Relaxed structures: Pm-3m KMgF3(100) on I4/mcm KN3(112)

6 cells of KMgF3(100) on 2 of KN3(112), with [011] along [11-1]; the film is strained by +2.2% and −1.5% in the plane and +0.0% along its normal. The learned potential PET-MAD placed the film on the substrate, for up to three pairs of terminations. DFT then relaxed up to 6 Å on each side of the interface, with the rest of the substrate held and the rest of the film rigid, and the same atoms of each slab alone.

The interface (90 F, 58 K, 30 Mg and 84 N atoms), relaxed in r2SCAN+rVV10:
262
Lattice="5.5027 0 0 0 17.1358 0 0 0 50.4" pbc="T T F"
N 0.662 6.427 6.633
N 0.662 14.995 6.633
N 5.132 0.967 7.237
N 5.136 2.143 7.234
N 5.138 3.32 7.227
K 2.355 4.36 7.2
N 5.174 6.428 7.25
K 2.354 8.493 7.199
N 5.132 9.535 7.237
N 5.136 10.711 7.234
N 5.138 11.888 7.227
K 2.355 12.928 7.2
N 5.174 14.996 7.25
K 2.354 17.061 7.199
N 4.171 6.428 7.874
N 4.171 14.996 7.874
N 2.657 2.143 9.029
N 2.657 10.711 9.029
N 1.78 2.145 9.814
N 1.78 10.713 9.814
K 4.556 4.296 9.876
N 1.808 5.249 9.887
N 1.808 6.424 9.882
N 1.805 7.598 9.881
K 4.552 8.562 9.878
K 4.556 12.864 9.876
N 1.808 13.817 9.887
N 1.808 14.992 9.882
N 1.805 16.166 9.881
K 4.552 17.13 9.878
N 0.905 2.145 10.597
N 0.905 10.713 10.597
N 4.923 6.426 11.842
N 4.923 14.994 11.842
K 1.251 0 12.583
N 4.003 0.96 12.583
N 4.003 2.142 12.583
N 4.003 3.324 12.583
K 1.251 4.284 12.583
N 4.003 6.426 12.583
K 1.251 8.568 12.583
N 4.003 9.528 12.583
N 4.003 10.71 12.583
N 4.003 11.892 12.583
K 1.251 12.852 12.583
N 4.003 14.994 12.583
N 3.083 6.426 13.325
N 3.083 14.994 13.325
N 1.587 2.142 14.53
N 1.587 10.71 14.53
K 3.419 0 15.272
N 0.667 2.142 15.272
K 3.419 4.284 15.272
N 0.667 5.244 15.272
N 0.667 6.426 15.272
N 0.667 7.608 15.272
K 3.419 8.568 15.272
N 0.667 10.71 15.272
K 3.419 12.852 15.272
N 0.667 13.812 15.272
N 0.667 14.994 15.272
N 0.667 16.176 15.272
N 5.25 2.142 16.014
N 5.25 10.71 16.014
N 3.755 6.426 17.219
N 3.755 14.994 17.219
K 0.084 0 17.961
N 2.835 0.96 17.961
N 2.835 2.142 17.961
N 2.835 3.324 17.961
K 0.084 4.284 17.961
N 2.835 6.426 17.961
K 0.084 8.568 17.961
N 2.835 9.528 17.961
N 2.835 10.71 17.961
N 2.835 11.892 17.961
K 0.084 12.852 17.961
N 2.835 14.994 17.961
N 1.915 6.426 18.703
N 1.915 14.994 18.703
N 0.457 2.154 19.907
N 0.454 10.698 19.905
N 4.76 13.817 20.529
N 4.759 14.993 20.524
N 4.762 16.168 20.527
N 5.012 2.118 20.604
N 5.01 10.732 20.604
K 2.458 4.317 20.696
N 5.216 5.248 20.709
N 5.213 6.424 20.711
N 5.213 7.599 20.705
K 2.454 8.535 20.695
K 2.087 12.857 20.708
K 2.09 17.13 20.708
N 4.07 2.09 21.307
N 4.069 10.759 21.308
N 2.975 6.426 22.657
N 0.653 14.991 23.031
N 1.959 6.426 23.235
K 4.362 0.108 23.35
N 1.46 1.192 23.361
K 5.116 4.071 23.395
K 5.111 8.778 23.39
N 1.462 11.658 23.353
K 4.36 12.742 23.352
N 1.759 14.993 23.382
N 1.978 2.233 23.525
N 1.977 10.616 23.521
N 2.48 3.284 23.698
N 2.476 9.565 23.698
N 2.901 14.995 23.707
N 0.912 6.427 23.776
F 4.629 2.123 25.575
F 4.627 10.735 25.573
F 4.569 4.96 25.774
F 4.569 7.897 25.774
F 4.627 13.53 25.821
F 4.628 16.463 25.82
Mg 0.479 6.428 25.918
Mg 3.22 14.996 25.903
Mg 0.519 0.728 26.03
Mg 3.159 3.557 25.951
Mg 3.158 9.3 25.95
Mg 0.518 12.13 26.031
F 1.857 13.543 26.016
F 1.857 16.449 26.016
F 1.815 4.97 26.09
F 1.815 7.887 26.092
F 1.85 2.119 26.169
F 1.848 10.739 26.166
K 3.215 0.69 27.932
F 3.336 3.535 27.916
K 0.473 3.604 27.925
F 0.363 6.428 27.907
K 3.205 6.429 27.863
K 0.472 9.254 27.925
F 3.336 9.324 27.915
K 3.214 12.168 27.932
K 0.48 14.997 27.875
F 3.29 14.996 27.899
F 0.364 0.726 27.953
F 0.363 12.13 27.953
Mg 0.458 0.718 29.921
F 1.843 2.144 29.886
F 4.593 2.141 29.947
Mg 3.228 3.571 29.902
F 1.845 5 29.867
F 4.594 4.999 29.928
Mg 0.458 6.429 29.895
F 1.845 7.857 29.867
F 4.594 7.858 29.927
Mg 3.228 9.287 29.902
F 1.843 10.713 29.886
F 4.592 10.716 29.947
Mg 0.458 12.139 29.922
F 1.84 13.57 29.878
F 4.592 13.572 29.928
Mg 3.224 14.996 29.898
F 1.84 16.423 29.878
F 4.593 16.421 29.928
F 0.466 0.717 31.888
K 3.218 0.717 31.888
K 0.466 3.573 31.888
F 3.218 3.573 31.888
F 0.466 6.429 31.888
K 3.218 6.429 31.888
K 0.466 9.285 31.888
F 3.218 9.285 31.888
F 0.466 12.141 31.888
K 3.218 12.141 31.888
K 0.466 14.997 31.888
F 3.218 14.997 31.888
Mg 0.466 0.717 33.863
F 1.842 2.145 33.863
F 4.593 2.145 33.863
Mg 3.218 3.573 33.863
F 1.842 5.001 33.863
F 4.593 5.001 33.863
Mg 0.466 6.429 33.863
F 1.842 7.857 33.863
F 4.593 7.857 33.863
Mg 3.218 9.285 33.863
F 1.842 10.713 33.863
F 4.593 10.713 33.863
Mg 0.466 12.141 33.863
F 1.842 13.569 33.863
F 4.593 13.569 33.863
Mg 3.218 14.997 33.863
F 1.842 16.425 33.863
F 4.593 16.425 33.863
F 0.466 0.717 35.838
K 3.218 0.717 35.838
K 0.466 3.573 35.838
F 3.218 3.573 35.838
F 0.466 6.429 35.838
K 3.218 6.429 35.838
K 0.466 9.285 35.838
F 3.218 9.285 35.838
F 0.466 12.141 35.838
K 3.218 12.141 35.838
K 0.466 14.997 35.838
F 3.218 14.997 35.838
Mg 0.466 0.717 37.813
F 1.842 2.145 37.813
F 4.593 2.145 37.813
Mg 3.218 3.573 37.813
F 1.842 5.001 37.813
F 4.593 5.001 37.813
Mg 0.466 6.429 37.813
F 1.842 7.857 37.813
F 4.593 7.857 37.813
Mg 3.218 9.285 37.813
F 1.842 10.713 37.813
F 4.593 10.713 37.813
Mg 0.466 12.141 37.813
F 1.842 13.569 37.813
F 4.593 13.569 37.813
Mg 3.218 14.997 37.813
F 1.842 16.425 37.813
F 4.593 16.425 37.813
F 0.465 0.718 39.795
K 3.215 0.715 39.783
K 0.464 3.571 39.783
F 3.216 3.574 39.795
F 0.465 6.43 39.795
K 3.215 6.427 39.783
K 0.464 9.283 39.783
F 3.216 9.286 39.795
F 0.465 12.142 39.795
K 3.215 12.139 39.783
K 0.464 14.995 39.783
F 3.216 14.998 39.795
Mg 0.465 0.718 41.784
F 1.842 2.145 41.767
F 4.593 2.146 41.768
Mg 3.216 3.574 41.784
F 1.841 5.002 41.768
F 4.593 5.001 41.767
Mg 0.465 6.43 41.784
F 1.842 7.857 41.767
F 4.593 7.858 41.768
Mg 3.216 9.286 41.784
F 1.841 10.714 41.768
F 4.593 10.713 41.767
Mg 0.465 12.142 41.784
F 1.842 13.569 41.767
F 4.593 13.57 41.768
Mg 3.216 14.998 41.784
F 1.841 16.426 41.768
F 4.593 16.425 41.767
K 3.219 0.719 43.68
K 0.467 3.575 43.68
K 3.219 6.431 43.68
K 0.467 9.287 43.68
K 3.219 12.143 43.68
K 0.467 14.999 43.68
F 0.464 0.719 43.758
F 3.215 3.575 43.758
F 0.464 6.43 43.758
F 3.215 9.286 43.758
F 0.464 12.142 43.758
F 3.215 14.998 43.758

The strained slab of Pm-3m KMgF3(100) alone (90 F, 30 K and 30 Mg atoms), relaxed in r2SCAN+rVV10:
150
Lattice="5.5027 0 0 0 17.1358 0 0 0 32" pbc="T T F"
F 1.838 2.147 7.068
F 4.59 2.145 7.066
F 1.839 5.001 7.066
F 4.589 5.003 7.068
F 1.838 7.859 7.068
F 4.59 7.857 7.066
F 1.839 10.713 7.066
F 4.589 10.715 7.068
F 1.838 13.571 7.068
F 4.59 13.569 7.066
F 1.839 16.425 7.066
F 4.589 16.427 7.068
Mg 0.465 0.718 7.176
Mg 3.216 3.574 7.176
Mg 0.465 6.43 7.176
Mg 3.216 9.286 7.176
Mg 0.465 12.142 7.176
Mg 3.216 14.998 7.176
F 0.464 0.718 9.111
K 3.216 0.719 9.054
K 0.465 3.575 9.054
F 3.215 3.574 9.111
F 0.464 6.43 9.111
K 3.216 6.431 9.054
K 0.465 9.287 9.054
F 3.215 9.286 9.111
F 0.464 12.142 9.111
K 3.216 12.143 9.054
K 0.465 14.999 9.054
F 3.215 14.998 9.111
Mg 0.466 0.717 11.087
F 1.84 2.145 11.08
F 4.591 2.144 11.079
Mg 3.217 3.573 11.087
F 1.84 5 11.079
F 4.591 5.001 11.08
Mg 0.466 6.429 11.087
F 1.84 7.857 11.08
F 4.591 7.856 11.079
Mg 3.217 9.285 11.087
F 1.84 10.712 11.079
F 4.591 10.713 11.08
Mg 0.466 12.141 11.087
F 1.84 13.569 11.08
F 4.591 13.568 11.079
Mg 3.217 14.997 11.087
F 1.84 16.424 11.079
F 4.591 16.425 11.08
F 0.465 0.717 13.064
K 3.216 0.717 13.064
K 0.465 3.573 13.064
F 3.216 3.573 13.064
F 0.465 6.429 13.064
K 3.216 6.429 13.064
K 0.465 9.285 13.064
F 3.216 9.285 13.064
F 0.465 12.141 13.064
K 3.216 12.141 13.064
K 0.465 14.997 13.064
F 3.216 14.997 13.064
Mg 0.465 0.717 15.039
F 1.841 2.145 15.039
F 4.592 2.145 15.039
Mg 3.216 3.573 15.039
F 1.841 5.001 15.039
F 4.592 5.001 15.039
Mg 0.465 6.429 15.039
F 1.841 7.857 15.039
F 4.592 7.857 15.039
Mg 3.216 9.285 15.039
F 1.841 10.713 15.039
F 4.592 10.713 15.039
Mg 0.465 12.141 15.039
F 1.841 13.569 15.039
F 4.592 13.569 15.039
Mg 3.216 14.997 15.039
F 1.841 16.425 15.039
F 4.592 16.425 15.039
F 0.465 0.717 17.013
K 3.216 0.717 17.013
K 0.465 3.573 17.013
F 3.216 3.573 17.013
F 0.465 6.429 17.013
K 3.216 6.429 17.013
K 0.465 9.285 17.013
F 3.216 9.285 17.013
F 0.465 12.141 17.013
K 3.216 12.141 17.013
K 0.465 14.997 17.013
F 3.216 14.997 17.013
Mg 0.465 0.717 18.988
F 1.841 2.145 18.988
F 4.592 2.145 18.988
Mg 3.216 3.573 18.988
F 1.841 5.001 18.988
F 4.592 5.001 18.988
Mg 0.465 6.429 18.988
F 1.841 7.857 18.988
F 4.592 7.857 18.988
Mg 3.216 9.285 18.988
F 1.841 10.713 18.988
F 4.592 10.713 18.988
Mg 0.465 12.141 18.988
F 1.841 13.569 18.988
F 4.592 13.569 18.988
Mg 3.216 14.997 18.988
F 1.841 16.425 18.988
F 4.592 16.425 18.988
F 0.464 0.718 20.97
K 3.214 0.715 20.958
K 0.463 3.571 20.958
F 3.215 3.574 20.97
F 0.464 6.43 20.97
K 3.214 6.427 20.958
K 0.463 9.283 20.958
F 3.215 9.286 20.97
F 0.464 12.142 20.97
K 3.214 12.139 20.958
K 0.463 14.995 20.958
F 3.215 14.998 20.97
F 1.841 2.146 22.943
F 4.591 2.146 22.944
F 1.84 5.002 22.944
F 4.592 5.001 22.943
F 1.841 7.857 22.943
F 4.591 7.858 22.944
F 1.84 10.714 22.944
F 4.592 10.713 22.943
F 1.841 13.569 22.943
F 4.591 13.57 22.944
F 1.84 16.426 22.944
F 4.592 16.425 22.943
Mg 0.463 0.718 22.96
Mg 3.215 3.574 22.96
Mg 0.463 6.43 22.96
Mg 3.215 9.286 22.96
Mg 0.463 12.142 22.96
Mg 3.215 14.998 22.96
F 0.463 0.719 24.934
K 3.217 0.719 24.856
K 0.466 3.575 24.856
F 3.214 3.575 24.934
F 0.463 6.431 24.934
K 3.217 6.431 24.856
K 0.466 9.287 24.856
F 3.214 9.287 24.934
F 0.463 12.143 24.934
K 3.217 12.143 24.856
K 0.466 14.999 24.856
F 3.214 14.999 24.934

The interface (90 F, 58 K, 30 Mg and 84 N atoms), relaxed in r2SCAN+rVV10:
262
Lattice="5.5027 0 0 0 17.1358 0 0 0 50.4" pbc="T T F"
N 0.662 6.427 6.567
N 0.662 14.995 6.567
K 2.355 4.36 7.134
K 2.354 8.493 7.133
K 2.355 12.928 7.134
K 2.354 17.061 7.133
N 5.132 0.967 7.171
N 5.136 2.143 7.168
N 5.138 3.32 7.16
N 5.174 6.428 7.183
N 5.132 9.535 7.171
N 5.136 10.711 7.168
N 5.138 11.888 7.16
N 5.174 14.996 7.183
N 4.171 6.428 7.808
N 4.171 14.996 7.808
N 2.657 2.143 8.963
N 2.657 10.711 8.963
N 1.78 2.145 9.748
N 1.78 10.713 9.748
K 4.556 4.296 9.809
N 1.808 5.249 9.821
N 1.808 6.424 9.816
N 1.805 7.598 9.815
K 4.552 8.562 9.812
K 4.556 12.864 9.809
N 1.808 13.817 9.821
N 1.808 14.992 9.816
N 1.805 16.166 9.815
K 4.552 17.13 9.812
N 0.905 2.145 10.531
N 0.905 10.713 10.531
N 4.923 6.426 11.776
N 4.923 14.994 11.776
K 1.251 0 12.517
N 4.003 0.96 12.517
N 4.003 2.142 12.517
N 4.003 3.324 12.517
K 1.251 4.284 12.517
N 4.003 6.426 12.517
K 1.251 8.568 12.517
N 4.003 9.528 12.517
N 4.003 10.71 12.517
N 4.003 11.892 12.517
K 1.251 12.852 12.517
N 4.003 14.994 12.517
N 3.083 6.426 13.259
N 3.083 14.994 13.259
N 1.587 2.142 14.464
N 1.587 10.71 14.464
K 3.419 0 15.206
N 0.667 2.142 15.206
K 3.419 4.284 15.206
N 0.667 5.244 15.206
N 0.667 6.426 15.206
N 0.667 7.608 15.206
K 3.419 8.568 15.206
N 0.667 10.71 15.206
K 3.419 12.852 15.206
N 0.667 13.812 15.206
N 0.667 14.994 15.206
N 0.667 16.176 15.206
N 5.25 2.142 15.948
N 5.25 10.71 15.948
N 3.755 6.426 17.153
N 3.755 14.994 17.153
K 0.084 0 17.895
N 2.835 0.96 17.895
N 2.835 2.142 17.895
N 2.835 3.324 17.895
K 0.084 4.284 17.895
N 2.835 6.426 17.895
K 0.084 8.568 17.895
N 2.835 9.528 17.895
N 2.835 10.71 17.895
N 2.835 11.892 17.895
K 0.084 12.852 17.895
N 2.835 14.994 17.895
N 1.915 6.426 18.637
N 1.915 14.994 18.637
N 0.388 2.139 19.866
N 0.486 10.707 19.892
N 4.946 5.247 20.535
N 4.986 2.143 20.614
K 2.205 4.299 20.568
N 5.005 6.42 20.566
N 5.065 7.595 20.6
K 2.334 8.575 20.629
K 2.377 12.837 20.635
N 5.117 13.816 20.601
N 5.069 14.991 20.577
N 5.021 16.165 20.555
K 2.269 17.115 20.582
N 5.129 10.7 20.694
N 4.078 2.145 21.364
N 4.266 10.694 21.496
N 2.686 6.457 22.574
N 2.826 14.964 22.573
N 1.633 6.324 23.094
N 1.776 15.052 23.106
N 1.694 0.95 23.241
N 1.562 2.12 23.197
N 1.439 3.29 23.173
K 4.418 0.029 23.289
K 4.193 4.243 23.297
K 4.638 8.46 23.343
K 4.738 12.914 23.343
N 1.775 9.529 23.354
N 1.848 10.704 23.37
N 1.913 11.88 23.389
N 0.592 6.194 23.607
N 0.734 15.136 23.626
F 5.459 1.924 25.928
F 2.977 4.774 25.903
K 2.747 1.924 26.021
K 0.196 4.825 26.05
K 2.699 7.716 25.98
F 5.427 7.854 25.967
F 2.955 10.516 26.015
F 5.434 13.256 25.965
K 2.696 13.367 25.984
F 2.962 16.272 25.95
K 0.147 10.538 26.107
K 0.16 16.208 26.108
F 1.462 0.529 27.926
Mg 0.063 1.954 27.916
F 1.468 3.382 27.893
Mg 2.866 4.815 27.894
F 4.218 6.243 27.943
F 1.464 6.255 27.862
Mg 0.051 7.691 27.931
F 1.456 11.955 27.946
Mg 0.05 13.363 27.941
F 1.459 14.793 27.899
Mg 2.857 16.232 27.922
F 4.211 0.529 28.003
F 4.218 3.386 27.973
F 1.455 9.099 27.955
Mg 2.85 10.526 27.965
F 4.202 11.948 28.043
F 4.211 14.802 27.973
F 4.199 9.102 28.059
F 0.103 1.966 29.917
K 2.834 1.961 29.929
K 0.087 4.815 29.926
F 2.818 4.822 29.904
F 0.102 7.638 29.923
K 2.83 7.663 29.933
F 2.804 10.529 29.944
F 0.1 13.397 29.929
K 2.829 13.382 29.938
K 0.085 16.235 29.939
F 2.816 16.227 29.919
K 0.081 10.525 29.955
F 1.457 0.529 31.906
F 4.209 0.529 31.906
Mg 0.082 1.957 31.906
F 1.457 3.385 31.906
F 4.209 3.385 31.906
Mg 2.833 4.813 31.906
F 1.457 6.241 31.906
F 4.209 6.241 31.906
Mg 0.082 7.669 31.906
F 1.457 9.097 31.906
F 4.209 9.097 31.906
Mg 2.833 10.525 31.906
F 1.457 11.953 31.906
F 4.209 11.953 31.906
Mg 0.082 13.38 31.906
F 1.457 14.809 31.906
F 4.209 14.809 31.906
Mg 2.833 16.236 31.906
F 0.082 1.957 33.881
K 2.833 1.957 33.881
K 0.082 4.813 33.881
F 2.833 4.813 33.881
F 0.082 7.669 33.881
K 2.833 7.669 33.881
K 0.082 10.525 33.881
F 2.833 10.525 33.881
F 0.082 13.38 33.881
K 2.833 13.38 33.881
K 0.082 16.236 33.881
F 2.833 16.236 33.881
F 1.457 0.529 35.856
F 4.209 0.529 35.856
Mg 0.082 1.957 35.856
F 1.457 3.385 35.856
F 4.209 3.385 35.856
Mg 2.833 4.813 35.856
F 1.457 6.241 35.856
F 4.209 6.241 35.856
Mg 0.082 7.669 35.856
F 1.457 9.097 35.856
F 4.209 9.097 35.856
Mg 2.833 10.525 35.856
F 1.457 11.953 35.856
F 4.209 11.953 35.856
Mg 0.082 13.38 35.856
F 1.457 14.809 35.856
F 4.209 14.809 35.856
Mg 2.833 16.236 35.856
F 0.082 1.957 37.831
K 2.833 1.957 37.831
K 0.082 4.813 37.831
F 2.833 4.813 37.831
F 0.082 7.669 37.831
K 2.833 7.669 37.831
K 0.082 10.525 37.831
F 2.833 10.525 37.831
F 0.082 13.38 37.831
K 2.833 13.38 37.831
K 0.082 16.236 37.831
F 2.833 16.236 37.831
F 1.456 0.526 39.816
F 4.208 0.53 39.814
Mg 0.085 1.957 39.807
F 1.457 3.386 39.814
F 4.207 3.382 39.816
Mg 2.836 4.813 39.807
F 1.456 6.238 39.816
F 4.208 6.242 39.814
Mg 0.085 7.669 39.807
F 1.457 9.098 39.814
F 4.207 9.094 39.816
Mg 2.836 10.525 39.807
F 1.456 11.95 39.816
F 4.208 11.954 39.814
Mg 0.085 13.381 39.807
F 1.457 14.809 39.814
F 4.207 14.806 39.816
Mg 2.836 16.237 39.807
F 0.082 1.958 41.783
K 2.832 1.956 41.837
K 0.081 4.812 41.837
F 2.833 4.814 41.783
F 0.082 7.669 41.783
K 2.832 7.668 41.837
K 0.081 10.524 41.837
F 2.833 10.525 41.783
F 0.082 13.381 41.783
K 2.832 13.38 41.837
K 0.081 16.236 41.837
F 2.833 16.237 41.783
Mg 0.081 1.957 43.72
Mg 2.832 4.813 43.72
Mg 0.081 7.669 43.72
Mg 2.832 10.525 43.72
Mg 0.081 13.381 43.72
Mg 2.832 16.237 43.72
F 1.454 0.527 43.829
F 4.205 0.531 43.828
F 1.454 3.387 43.828
F 4.206 3.383 43.829
F 1.454 6.239 43.829
F 4.205 6.242 43.828
F 1.454 9.098 43.828
F 4.206 9.095 43.829
F 1.454 11.951 43.829
F 4.205 11.954 43.828
F 1.454 14.81 43.828
F 4.206 14.807 43.829

The strained slab of Pm-3m KMgF3(100) alone (90 F, 30 K and 30 Mg atoms), relaxed in r2SCAN+rVV10:
150
Lattice="5.5027 0 0 0 17.1358 0 0 0 32" pbc="T T F"
F 0.087 1.954 7.067
K 2.839 1.955 7.146
K 0.088 4.811 7.146
F 2.838 4.811 7.067
F 0.087 7.667 7.067
K 2.839 7.667 7.146
K 0.088 10.523 7.146
F 2.838 10.522 7.067
F 0.087 13.378 7.067
K 2.839 13.379 7.146
K 0.088 16.235 7.146
F 2.838 16.234 7.067
Mg 0.087 1.954 9.036
Mg 2.839 4.81 9.036
Mg 0.087 7.666 9.036
Mg 2.839 10.522 9.036
Mg 0.087 13.378 9.036
Mg 2.839 16.234 9.036
F 1.463 0.526 9.059
F 4.214 0.526 9.06
F 1.463 3.382 9.06
F 4.214 3.382 9.059
F 1.463 6.238 9.059
F 4.214 6.238 9.06
F 1.463 9.094 9.06
F 4.214 9.094 9.059
F 1.463 11.95 9.059
F 4.214 11.95 9.06
F 1.463 14.806 9.06
F 4.214 14.806 9.059
F 0.087 1.954 11.03
K 2.839 1.955 11.041
K 0.088 4.811 11.041
F 2.839 4.81 11.03
F 0.087 7.666 11.03
K 2.839 7.667 11.041
K 0.088 10.523 11.041
F 2.839 10.522 11.03
F 0.087 13.378 11.03
K 2.839 13.379 11.041
K 0.088 16.235 11.041
F 2.839 16.234 11.03
F 1.464 0.526 13.012
F 4.215 0.526 13.012
Mg 0.088 1.954 13.012
F 1.464 3.382 13.012
F 4.215 3.382 13.012
Mg 2.839 4.81 13.012
F 1.464 6.238 13.012
F 4.215 6.238 13.012
Mg 0.088 7.666 13.012
F 1.464 9.094 13.012
F 4.215 9.094 13.012
Mg 2.839 10.522 13.012
F 1.464 11.95 13.012
F 4.215 11.95 13.012
Mg 0.088 13.378 13.012
F 1.464 14.806 13.012
F 4.215 14.806 13.012
Mg 2.839 16.234 13.012
F 0.088 1.954 14.988
K 2.839 1.954 14.988
K 0.088 4.81 14.988
F 2.839 4.81 14.988
F 0.088 7.666 14.988
K 2.839 7.666 14.988
K 0.088 10.522 14.988
F 2.839 10.522 14.988
F 0.088 13.378 14.988
K 2.839 13.378 14.988
K 0.088 16.234 14.988
F 2.839 16.234 14.988
F 1.464 0.526 16.962
F 4.215 0.526 16.962
Mg 0.088 1.954 16.962
F 1.464 3.382 16.962
F 4.215 3.382 16.962
Mg 2.839 4.81 16.962
F 1.464 6.238 16.962
F 4.215 6.238 16.962
Mg 0.088 7.666 16.962
F 1.464 9.094 16.962
F 4.215 9.094 16.962
Mg 2.839 10.522 16.962
F 1.464 11.95 16.962
F 4.215 11.95 16.962
Mg 0.088 13.378 16.962
F 1.464 14.806 16.962
F 4.215 14.806 16.962
Mg 2.839 16.234 16.962
F 0.088 1.954 18.937
K 2.839 1.954 18.937
K 0.088 4.81 18.937
F 2.839 4.81 18.937
F 0.088 7.666 18.937
K 2.839 7.666 18.937
K 0.088 10.522 18.937
F 2.839 10.522 18.937
F 0.088 13.378 18.937
K 2.839 13.378 18.937
K 0.088 16.234 18.937
F 2.839 16.234 18.937
F 1.462 0.523 20.922
F 4.214 0.527 20.92
Mg 0.091 1.954 20.913
F 1.463 3.383 20.92
F 4.213 3.379 20.922
Mg 2.842 4.81 20.913
F 1.462 6.235 20.922
F 4.214 6.239 20.92
Mg 0.091 7.666 20.913
F 1.463 9.095 20.92
F 4.213 9.091 20.922
Mg 2.842 10.522 20.913
F 1.462 11.947 20.922
F 4.214 11.951 20.92
Mg 0.091 13.378 20.913
F 1.463 14.807 20.92
F 4.213 14.803 20.922
Mg 2.842 16.234 20.913
F 0.088 1.955 22.89
K 2.838 1.954 22.943
K 0.087 4.81 22.943
F 2.839 4.811 22.89
F 0.088 7.667 22.89
K 2.838 7.666 22.943
K 0.087 10.522 22.943
F 2.839 10.523 22.89
F 0.088 13.379 22.89
K 2.838 13.378 22.943
K 0.087 16.233 22.943
F 2.839 16.235 22.89
Mg 0.087 1.954 24.826
Mg 2.838 4.81 24.826
Mg 0.087 7.666 24.826
Mg 2.838 10.522 24.826
Mg 0.087 13.378 24.826
Mg 2.838 16.234 24.826
F 1.46 0.524 24.935
F 4.211 0.528 24.934
F 1.46 3.384 24.934
F 4.212 3.38 24.935
F 1.46 6.236 24.935
F 4.211 6.24 24.934
F 1.46 9.096 24.934
F 4.212 9.092 24.935
F 1.46 11.948 24.935
F 4.211 11.952 24.934
F 1.46 14.808 24.934
F 4.212 14.804 24.935
